Relaxed crystal structures

Ce2SbO2 (I4/mmm), relaxed in r2SCAN:
{"group": "I4/mmm", "cell": {"a": 3.989, "c": 12.932}, "sites": [["Ce", "4e", 0, 0, 0.344], ["Sb", "2a", 0, 0, 0], ["O", "4d", 0, 0.5, 0.25]]}

Ce2AsO2 (P-3m1), relaxed in r2SCAN:
{"group": "P-3m1", "cell": {"a": 3.978, "c": 6.913}, "sites": [["Ce", "2d", "1/3", "2/3", 0.2816], ["As", "1a", 0, 0, 0], ["O", "2d", "1/3", "2/3", 0.6208]]}

Y2AsO2 (P-3m1), relaxed in r2SCAN:
{"group": "P-3m1", "cell": {"a": 3.743, "c": 7.264}, "sites": [["Y", "2d", "1/3", "2/3", 0.2998], ["As", "1a", 0, 0, 0], ["O", "2d", "1/3", "2/3", 0.6195]]}

Ce2AsO2 (P63/mmc), relaxed in r2SCAN:
{"group": "P6_3/mmc", "cell": {"a": 3.97, "c": 14.025}, "sites": [["Ce", "4f", "1/3", "2/3", 0.3921], ["As", "2b", 0, 0, 0.25], ["O", "4f", "1/3", "2/3", 0.5608]]}
